Relaxed structures: NiIn with Pt on 1 of 12 Ni sites

The cell and atoms relaxed within their starting symmetry. The learned potential PET-MAD chose the sites of any additives.

The crystal (In12Ni11Pt), relaxed in r2SCAN:
{"group": "Fmmm", "cell": {"a": 8.707, "b": 10.517, "c": 18.18}, "sites": [["In", "8h", 0, 0.2443, 0.5], ["In", "8i", 0, 0, 0.2503], ["In", "16j", 0.25, 0.25, 0.1672], ["In", "16n", 0.2454, 0, 0.4134], ["Ni", "4b", 0, 0, 0.5], ["Ni", "8c", 0, 0.25, 0.25], ["Ni", "16m", 0, 0.1262, 0.3742], ["Ni", "16m", 0, 0.1263, 0.1274], ["Pt", "4a", 0, 0, 0]]}
